Relaxed structures: P4/mbm Nb3Si2(111) on Fm-3m LaN(100)

2 cells of Nb3Si2(111) on 8 of LaN(100), with [01-1] along [011]; the film is strained by +2.1% and −2.3% in the plane and +0.3% along its normal. The learned potential PET-MAD placed the film on the substrate, for up to three pairs of terminations. DFT then relaxed up to 6 Å on each side of the interface, with the rest of the substrate held and the rest of the film rigid, and the same atoms of each slab alone.

The interface (72 La, 72 N, 60 Nb and 40 Si atoms), relaxed in r2SCAN+rVV10:
244
Lattice="-7.4812 0 0 -3.7406 -14.9624 0 0 0 50.4" pbc="T T F"
La -11.22 -14.96 6.916
La -7.479 -14.96 6.916
La -7.479 -11.219 6.916
La -3.738 -11.219 6.916
La -7.479 -7.479 6.916
La -3.738 -7.479 6.916
La -7.479 -3.738 6.916
La -3.738 -3.738 6.916
N -9.358 -13.105 7.009
N -5.617 -13.105 7.009
N -9.358 -9.364 7.009
N -5.617 -9.364 7.009
N -5.617 -5.624 7.009
N -1.877 -5.624 7.009
N -5.617 -1.883 7.009
N -1.877 -1.883 7.009
N -7.485 -14.96 9.361
N -3.744 -14.96 9.361
La -9.349 -13.092 9.442
La -5.608 -13.092 9.442
N -7.485 -11.219 9.361
N -3.744 -11.219 9.361
La -9.349 -9.351 9.442
La -5.608 -9.351 9.442
N -7.485 -7.478 9.361
N -3.744 -7.478 9.361
La -5.608 -5.611 9.442
La -1.867 -5.611 9.442
N -7.485 -3.738 9.361
N -3.744 -3.738 9.361
La -5.608 -1.87 9.442
La -1.867 -1.87 9.442
N -9.352 -13.092 12.037
N -5.611 -13.092 12.037
La -7.481 -11.222 12.037
La -3.741 -11.222 12.037
N -9.352 -9.352 12.037
N -5.611 -9.352 12.037
La -7.481 -7.481 12.037
La -3.741 -7.481 12.037
N -5.611 -5.611 12.037
N -1.87 -5.611 12.037
La -7.481 -3.741 12.037
La -3.741 -3.741 12.037
N -5.611 -1.87 12.037
N -1.87 -1.87 12.037
La -3.741 0 12.037
La 0 0 12.037
La -9.352 -13.092 14.682
La -5.611 -13.092 14.682
N -7.481 -11.222 14.682
N -3.741 -11.222 14.682
La -9.352 -9.352 14.682
La -5.611 -9.352 14.682
N -7.481 -7.481 14.682
N -3.741 -7.481 14.682
La -5.611 -5.611 14.682
La -1.87 -5.611 14.682
N -7.481 -3.741 14.682
N -3.741 -3.741 14.682
La -5.611 -1.87 14.682
La -1.87 -1.87 14.682
N -3.741 0 14.682
N 0 0 14.682
N -9.352 -13.092 17.327
N -5.611 -13.092 17.327
La -7.481 -11.222 17.327
La -3.741 -11.222 17.327
N -9.352 -9.352 17.327
N -5.611 -9.352 17.327
La -7.481 -7.481 17.327
La -3.741 -7.481 17.327
N -5.611 -5.611 17.327
N -1.87 -5.611 17.327
La -7.481 -3.741 17.327
La -3.741 -3.741 17.327
N -5.611 -1.87 17.327
N -1.87 -1.87 17.327
La -3.741 0 17.327
La 0 0 17.327
La -9.352 -13.092 19.972
La -5.611 -13.092 19.972
N -7.481 -11.222 19.972
N -3.741 -11.222 19.972
La -9.352 -9.352 19.972
La -5.611 -9.352 19.972
N -7.481 -7.481 19.972
N -3.741 -7.481 19.972
La -5.611 -5.611 19.972
La -1.87 -5.611 19.972
N -7.481 -3.741 19.972
N -3.741 -3.741 19.972
La -5.611 -1.87 19.972
La -1.87 -1.87 19.972
N -3.741 0 19.972
N 0 0 19.972
N -9.352 -13.092 22.617
N -5.611 -13.092 22.617
La -7.481 -11.222 22.617
La -3.741 -11.222 22.617
N -9.352 -9.352 22.617
N -5.611 -9.352 22.617
La -7.481 -7.481 22.617
La -3.741 -7.481 22.617
N -5.611 -5.611 22.617
N -1.87 -5.611 22.617
La -7.481 -3.741 22.617
La -3.741 -3.741 22.617
N -5.611 -1.87 22.617
N -1.87 -1.87 22.617
La -3.741 0 22.617
La 0 0 22.617
La -9.344 -13.114 25.215
N -3.655 -11.336 25.238
La -9.486 -9.384 25.207
La -5.629 -9.304 25.246
La -5.646 -5.609 25.222
La -1.909 -5.65 25.224
La -1.83 -1.866 25.221
La -5.563 -13.046 25.348
N -7.501 -11.301 25.301
N -7.423 -7.503 25.316
N -3.806 -7.435 25.292
N -7.378 -3.747 25.301
La -5.593 -1.917 25.302
N -3.793 -3.772 25.378
N -3.69 -0.016 25.388
N -11.159 -14.93 25.457
N -9.511 -9.325 27.607
N -5.479 -9.28 27.64
N -1.875 -5.541 27.55
N -1.816 -1.906 27.617
La -7.628 -11.081 27.731
La -7.613 -7.581 27.85
N -5.631 -1.904 27.845
N -5.442 -13.081 27.921
La -3.551 -3.756 27.897
La -3.536 -0.161 27.93
La -7.47 -0.043 27.936
La -3.73 -7.504 27.975
La -7.637 -3.799 27.963
La -3.861 -10.929 28.226
N -8.872 -13.122 28.478
N -6.018 -5.748 28.456
Si -5.516 -2.005 29.573
Si -5.606 -13.046 29.716
Nb -8.392 -13.204 30.362
Si -6.751 -11.059 30.403
Nb -6.086 -5.841 30.4
Si -3.593 -5.396 30.375
Si -8.322 -7.562 30.846
Si -6.547 -0.136 30.873
Nb -3.518 -12.67 31.54
Nb -6.147 -8.813 31.478
Nb -1.433 -5.123 31.547
Nb -8.844 -10.081 31.621
Nb -7.011 -2.608 31.605
Nb -4.328 -1.334 31.647
Nb -1.585 -0.037 31.561
Nb -3.366 -7.548 31.694
Si -2.141 -2.651 31.902
Si -3.992 -10.149 31.976
Nb -4.159 -4.261 32.599
Nb -6.008 -11.778 32.679
Si -7.267 -14.156 32.917
Si -8.706 -12.298 32.926
Si -5.378 -6.737 32.946
Si -6.725 -4.805 32.896
Nb -9.84 -14.723 33.413
Nb -7.916 -7.221 33.42
Si -0.672 -1.433 33.63
Si -2.503 -8.919 33.662
Nb -7.815 -10.178 34.323
Nb -3.14 -6.429 34.328
Nb -5.039 -13.936 34.372
Nb -3.107 -11.427 34.39
Nb -5.069 -8.907 34.351
Nb -1.213 -3.941 34.352
Nb -5.963 -2.692 34.377
Nb -3.199 -1.401 34.353
Si -5.66 -11.438 35.109
Si -3.768 -3.958 35.068
Nb -7.701 -13.093 35.339
Nb -5.823 -5.607 35.339
Si -10.262 -13.593 35.763
Si -7.011 -8.039 35.78
Si -8.392 -6.112 35.763
Si -5.141 -0.558 35.78
Nb -9.578 -8.559 36.207
Nb -7.708 -1.078 36.207
Si -4.143 -10.196 36.489
Si -2.273 -2.715 36.489
Nb -4.74 -12.743 37.185
Nb -9.457 -11.473 37.183
Nb -6.694 -10.204 37.179
Nb -4.783 -7.734 37.181
Nb -2.87 -5.262 37.185
Nb -7.586 -3.991 37.183
Nb -4.823 -2.723 37.179
Nb -2.912 -0.253 37.181
Si -7.289 -12.752 37.875
Si -5.419 -5.271 37.875
Nb -9.339 -14.387 38.157
Nb -7.468 -6.906 38.157
Si -4.445 -14.931 38.583
Si -8.659 -9.355 38.592
Si -2.575 -7.45 38.583
Si -6.789 -1.874 38.592
Nb -3.745 -9.889 39.005
Nb -1.875 -2.408 39.005
Si -5.799 -11.534 39.296
Si -3.929 -4.053 39.296
Nb -6.4 -14.063 40.013
Nb -3.648 -12.81 40.027
Nb -8.342 -11.531 40.006
Nb -6.456 -9.074 40.017
Nb -4.53 -6.582 40.013
Nb -1.778 -5.329 40.027
Nb -6.472 -4.05 40.006
Nb -4.586 -1.593 40.017
Si -8.933 -14.056 40.711
Si -7.063 -6.575 40.711
Nb -9.131 -8.252 40.96
Nb -7.261 -0.771 40.96
Si -4.242 -8.79 41.342
Si -2.372 -1.308 41.342
Si -2.837 -10.693 41.385
Si -0.966 -3.212 41.385
Nb -5.429 -11.22 41.793
Nb -3.559 -3.738 41.793
Si -7.464 -12.853 42.456
Si -5.594 -5.372 42.456
Nb -5.229 -14.201 42.702
Nb -10.113 -12.915 42.676
Nb -8.13 -10.289 42.738
Nb -6.237 -7.987 42.679
Nb -3.358 -6.72 42.702
Nb -8.243 -5.434 42.676
Nb -6.26 -2.808 42.738
Nb -4.367 -0.506 42.679
Nb -3.284 -9.493 43.54
Nb -1.414 -2.012 43.54
Si -8.675 -7.865 43.669
Si -6.805 -0.384 43.669

The strained slab of P4/mbm Nb3Si2(111) alone (60 Nb and 40 Si atoms), relaxed in r2SCAN+rVV10:
100
Lattice="-7.4812 0 0 -3.7406 -14.9624 0 0 0 26.88" pbc="T T F"
Si -5.588 -12.921 6.651
Si -6.971 -11.042 6.669
Si -3.718 -5.44 6.651
Si -5.101 -3.561 6.669
Nb -8.105 -13.402 7.292
Si -8.368 -7.628 7.269
Nb -6.235 -5.92 7.292
Si -6.498 -0.146 7.269
Nb -3.409 -12.693 8.109
Nb -6.257 -8.898 8.098
Nb -3.41 -7.558 8.146
Nb -1.539 -5.212 8.109
Nb -4.387 -1.416 8.098
Nb -1.539 -0.077 8.146
Nb -8.883 -10.155 8.163
Nb -7.013 -2.674 8.163
Si -4.029 -10.163 8.408
Si -2.159 -2.682 8.408
Nb -6.029 -11.795 9.096
Nb -4.159 -4.314 9.096
Si -7.258 -14.273 9.525
Si -8.671 -12.343 9.519
Si -5.387 -6.792 9.525
Si -6.801 -4.862 9.519
Nb -9.833 -14.771 9.946
Nb -7.962 -7.289 9.946
Si -2.558 -8.968 10.171
Si -0.688 -1.487 10.171
Nb -5.028 -13.967 10.887
Nb -3.132 -11.484 10.906
Nb -7.851 -10.214 10.881
Nb -5.094 -8.963 10.884
Nb -3.158 -6.486 10.887
Nb -1.262 -4.003 10.906
Nb -5.98 -2.733 10.881
Nb -3.224 -1.482 10.884
Si -5.682 -11.494 11.607
Si -3.812 -4.013 11.607
Nb -7.712 -13.151 11.883
Nb -5.842 -5.67 11.883
Si -10.291 -13.656 12.299
Si -7.04 -8.101 12.316
Si -8.421 -6.174 12.299
Si -5.17 -0.62 12.316
Nb -9.607 -8.621 12.743
Nb -7.737 -1.14 12.743
Si -4.173 -10.258 13.026
Si -2.302 -2.777 13.026
Nb -4.77 -12.805 13.721
Nb -9.486 -11.535 13.719
Nb -6.723 -10.267 13.715
Nb -4.812 -7.796 13.718
Nb -2.899 -5.324 13.721
Nb -7.616 -4.054 13.719
Nb -4.853 -2.785 13.715
Nb -2.942 -0.315 13.718
Si -7.319 -12.815 14.411
Si -5.448 -5.334 14.411
Nb -9.368 -14.449 14.694
Nb -7.498 -6.968 14.694
Si -8.688 -9.417 15.129
Si -2.604 -7.513 15.12
Si -6.818 -1.936 15.129
Si -0.734 -0.031 15.12
Nb -3.775 -9.951 15.541
Nb -1.905 -2.47 15.541
Si -5.829 -11.596 15.832
Si -3.958 -4.115 15.832
Nb -6.429 -14.126 16.549
Nb -8.371 -11.593 16.543
Nb -4.559 -6.645 16.549
Nb -6.501 -4.112 16.543
Nb -3.678 -12.873 16.563
Nb -6.485 -9.136 16.553
Nb -1.808 -5.391 16.563
Nb -4.615 -1.655 16.553
Si -8.963 -14.118 17.247
Si -7.092 -6.637 17.247
Nb -9.161 -8.315 17.497
Nb -7.29 -0.834 17.497
Si -2.866 -10.756 17.922
Si -4.271 -8.852 17.878
Si -0.996 -3.274 17.922
Si -2.401 -1.371 17.878
Nb -5.459 -11.282 18.329
Nb -3.588 -3.801 18.329
Si -7.493 -12.915 18.993
Si -5.623 -5.434 18.993
Nb -5.258 -14.263 19.239
Nb -10.143 -12.978 19.213
Nb -6.267 -8.049 19.215
Nb -3.388 -6.782 19.239
Nb -8.272 -5.496 19.213
Nb -4.396 -0.568 19.215
Nb -8.159 -10.351 19.274
Nb -6.289 -2.87 19.274
Nb -3.313 -9.555 20.077
Nb -1.443 -2.074 20.077
Si -8.704 -7.927 20.205
Si -6.834 -0.446 20.205
